Relaxed structures: P-3m1 TiS2(0001) on P21/c Bi2O3(010)

8 cells of TiS2(0001) on 2 of Bi2O3(010), with [1-100] along [100]; the film is strained by +0.8% and −0.8% in the plane and +0.3% along its normal. The learned potential PET-MAD placed the film on the substrate, for up to three pairs of terminations. DFT then relaxed up to 6 Å on each side of the interface, with the rest of the substrate held and the rest of the film rigid, and the same atoms of each slab alone.

The interface (40 Bi, 60 O, 64 S and 32 Ti atoms), relaxed in r2SCAN+rVV10:
196
Lattice="5.8694 0 0 -0.1272 13.7384 0 0 0 56" pbc="T T F"
O 0.53 4.808 7.014
O 3.401 11.677 7.014
Bi 2.363 5.796 7.077
Bi 5.234 12.665 7.077
O 3.383 4.24 8.071
O 0.385 11.11 8.071
Bi 3.431 1.818 8.207
Bi 0.433 8.687 8.207
O 1.498 0.028 8.354
O 4.369 6.897 8.354
Bi 5.336 4.848 8.844
O 1.583 6.756 8.823
Bi 2.338 11.717 8.844
O 4.454 13.625 8.823
O 5.311 2.51 8.962
O 2.313 9.379 8.962
Bi 0.515 0.858 10.025
Bi 3.387 7.727 10.025
O 2.507 2.023 10.081
O 5.378 8.892 10.081
O 3.863 5.469 11.033
O 0.864 12.339 11.033
Bi 1.961 4.389 11.128
Bi 4.832 11.258 11.128
Bi 3.814 1.535 12.245
O 0.961 6.01 12.23
Bi 0.816 8.404 12.245
O 3.832 12.88 12.23
O 0.051 3.356 12.358
O 2.922 10.225 12.358
O 2.82 3.513 12.873
O 5.691 10.383 12.873
O 1.91 0.859 13
Bi 4.927 5.334 12.986
O 4.781 7.728 13
Bi 1.928 12.204 12.986
Bi 0.916 2.506 14.123
Bi 3.787 9.376 14.123
O 4.839 1.423 14.236
O 1.841 8.292 14.236
O 0.405 4.857 15.024
O 3.276 11.726 15.024
Bi 2.351 5.941 15.137
Bi 5.222 12.81 15.137
Bi 3.491 1.9 16.274
O 3.346 4.294 16.259
Bi 0.493 8.769 16.274
O 0.347 11.163 16.259
O 1.384 0.079 16.387
O 4.255 6.948 16.387
O 1.487 6.79 16.901
O 4.358 13.66 16.901
O 5.395 2.576 17.029
Bi 5.249 4.97 17.014
O 2.396 9.445 17.029
Bi 2.251 11.839 17.014
Bi 0.52 0.928 18.151
Bi 3.391 7.798 18.151
O 2.466 2.012 18.265
O 5.337 8.881 18.265
O 3.901 5.447 19.053
O 0.903 12.316 19.053
Bi 1.955 4.363 19.166
Bi 4.827 11.232 19.166
Bi 3.814 1.535 20.303
O 0.961 6.01 20.288
Bi 0.816 8.404 20.303
O 3.832 12.88 20.288
O 0.051 3.356 20.416
O 2.922 10.225 20.416
O 2.82 3.513 20.93
O 5.691 10.383 20.93
O 1.911 0.856 21.046
Bi 4.917 5.328 21.023
O 4.78 7.724 21.044
Bi 1.921 12.197 21.023
O 4.877 1.4 22.246
Bi 0.905 2.47 22.164
O 1.868 8.266 22.248
Bi 3.764 9.334 22.162
O 0.346 4.811 23.212
Bi 2.328 5.97 23.23
O 3.227 11.671 23.206
Bi 5.215 12.829 23.224
O 3.386 4.337 24.337
O 1.296 0.074 24.373
Bi 3.405 1.992 24.388
O 4.134 6.945 24.404
Bi 0.35 8.874 24.414
O 0.379 11.216 24.352
O 1.35 6.835 24.89
O 4.257 13.701 24.888
O 5.353 2.608 25.147
Bi 5.275 5.021 25.078
Bi 2.287 11.883 25.071
O 2.308 9.488 25.152
Bi 0.479 1.018 26.129
Bi 3.285 7.898 26.143
O 2.346 1.996 26.203
O 5.145 8.89 26.223
S 4.489 0.599 29.006
S 1.55 2.313 29.035
S 4.469 4.021 29
S 1.533 5.738 29.003
S 1.498 9.158 28.983
S 4.401 10.878 28.966
S 1.448 12.619 28.968
S 4.469 7.438 29.054
Ti 0.585 0.595 30.437
Ti 3.503 2.302 30.428
Ti 0.562 4.018 30.419
Ti 3.491 5.727 30.44
Ti 0.554 7.449 30.435
Ti 3.452 9.18 30.414
Ti 0.495 10.883 30.37
Ti 3.419 12.598 30.383
S 2.552 0.56 31.812
S 5.463 2.297 31.829
S 2.522 4.014 31.831
S 5.453 5.726 31.834
S 2.504 7.456 31.829
S 5.421 9.184 31.803
S 2.451 10.892 31.792
S 5.374 12.587 31.794
S 4.52 0.572 34.743
S 1.569 2.29 34.743
S 4.488 4.007 34.743
S 1.537 5.724 34.743
S 4.456 7.442 34.743
S 1.506 9.159 34.743
S 4.425 10.876 34.743
S 1.474 12.593 34.743
Ti 0.61 0.57 36.151
Ti 3.529 2.287 36.151
Ti 0.578 4.004 36.151
Ti 3.497 5.722 36.151
Ti 0.546 7.439 36.151
Ti 3.465 9.156 36.151
Ti 0.515 10.874 36.151
Ti 3.433 12.591 36.151
S 2.573 0.567 37.56
S 5.492 2.284 37.56
S 2.542 4.001 37.56
S 5.46 5.718 37.56
S 2.51 7.436 37.56
S 5.428 9.153 37.56
S 2.478 10.87 37.56
S 5.397 12.588 37.56
S 4.52 0.572 40.482
S 1.569 2.29 40.482
S 4.488 4.007 40.482
S 1.537 5.724 40.482
S 4.456 7.442 40.482
S 1.506 9.159 40.482
S 4.425 10.876 40.482
S 1.474 12.593 40.482
Ti 0.61 0.57 41.891
Ti 3.529 2.287 41.891
Ti 0.578 4.004 41.891
Ti 3.497 5.722 41.891
Ti 0.546 7.439 41.891
Ti 3.465 9.156 41.891
Ti 0.515 10.874 41.891
Ti 3.433 12.591 41.891
S 2.573 0.567 43.299
S 5.492 2.284 43.299
S 2.542 4.001 43.299
S 5.46 5.718 43.299
S 2.51 7.436 43.299
S 5.428 9.153 43.299
S 2.478 10.87 43.299
S 5.397 12.588 43.299
S 4.55 0.559 46.207
S 1.599 2.276 46.207
S 4.518 3.994 46.207
S 1.567 5.711 46.207
S 4.486 7.428 46.207
S 1.536 9.146 46.207
S 4.454 10.863 46.207
S 1.504 12.58 46.207
Ti 0.641 0.565 47.611
Ti 3.56 2.282 47.611
Ti 0.609 3.999 47.611
Ti 3.528 5.717 47.611
Ti 0.577 7.434 47.611
Ti 3.496 9.151 47.611
Ti 0.546 10.869 47.611
Ti 3.464 12.586 47.611
S 2.603 0.554 49.023
S 5.522 2.272 49.023
S 2.571 3.989 49.023
S 5.49 5.706 49.023
S 2.54 7.423 49.023
S 5.458 9.141 49.023
S 2.508 10.858 49.023
S 5.427 12.575 49.023

The strained slab of P-3m1 TiS2(0001) alone (64 S and 32 Ti atoms), relaxed in r2SCAN+rVV10:
96
Lattice="5.8694 0 0 -0.1272 13.7384 0 0 0 33.6" pbc="T T F"
S 4.482 0.582 6.8
S 1.533 2.303 6.8
S 4.451 4.018 6.8
S 1.502 5.735 6.8
S 4.42 7.452 6.798
S 1.468 9.172 6.798
S 4.385 10.887 6.799
S 1.435 12.605 6.801
Ti 0.582 0.571 8.21
Ti 3.502 2.298 8.209
Ti 0.555 4.006 8.213
Ti 3.472 5.731 8.21
Ti 0.521 7.442 8.209
Ti 3.438 9.164 8.208
Ti 0.487 10.875 8.211
Ti 3.405 12.6 8.211
S 2.537 0.578 9.615
S 5.455 2.297 9.616
S 2.506 4.013 9.616
S 5.424 5.731 9.615
S 2.474 7.447 9.615
S 5.391 9.164 9.615
S 2.439 10.881 9.614
S 5.36 12.601 9.614
S 4.515 0.572 12.523
S 1.565 2.289 12.523
S 4.484 4.006 12.523
S 1.533 5.724 12.523
S 4.452 7.441 12.523
S 1.501 9.158 12.523
S 4.42 10.876 12.523
S 1.469 12.593 12.523
Ti 0.605 0.569 13.931
Ti 3.524 2.286 13.931
Ti 0.574 4.004 13.931
Ti 3.492 5.721 13.931
Ti 0.542 7.438 13.931
Ti 3.461 9.156 13.931
Ti 0.51 10.873 13.931
Ti 3.429 12.59 13.931
S 2.569 0.566 15.339
S 5.487 2.283 15.339
S 2.537 4.001 15.339
S 5.456 5.718 15.339
S 2.505 7.435 15.339
S 5.424 9.153 15.339
S 2.473 10.87 15.339
S 5.392 12.587 15.339
S 4.515 0.572 18.262
S 1.565 2.289 18.262
S 4.484 4.006 18.262
S 1.533 5.724 18.262
S 4.452 7.441 18.262
S 1.501 9.158 18.262
S 4.42 10.876 18.262
S 1.469 12.593 18.262
Ti 0.605 0.569 19.671
Ti 3.524 2.286 19.671
Ti 0.574 4.004 19.671
Ti 3.492 5.721 19.671
Ti 0.542 7.438 19.671
Ti 3.461 9.156 19.671
Ti 0.51 10.873 19.671
Ti 3.429 12.59 19.671
S 2.569 0.566 21.079
S 5.487 2.283 21.079
S 2.537 4.001 21.079
S 5.456 5.718 21.079
S 2.505 7.435 21.079
S 5.424 9.153 21.079
S 2.473 10.87 21.079
S 5.392 12.587 21.079
S 4.545 0.559 23.987
S 1.595 2.276 23.987
S 4.513 3.993 23.987
S 1.563 5.711 23.987
S 4.481 7.428 23.987
S 1.531 9.145 23.987
S 4.45 10.863 23.987
S 1.499 12.58 23.987
Ti 0.636 0.564 25.391
Ti 3.555 2.282 25.391
Ti 0.605 3.999 25.391
Ti 3.523 5.716 25.391
Ti 0.573 7.434 25.391
Ti 3.492 9.151 25.391
Ti 0.541 10.868 25.391
Ti 3.46 12.586 25.391
S 2.599 0.554 26.802
S 5.517 2.271 26.802
S 2.567 3.988 26.802
S 5.486 5.706 26.802
S 2.535 7.423 26.802
S 5.454 9.14 26.802
S 2.503 10.858 26.802
S 5.422 12.575 26.802
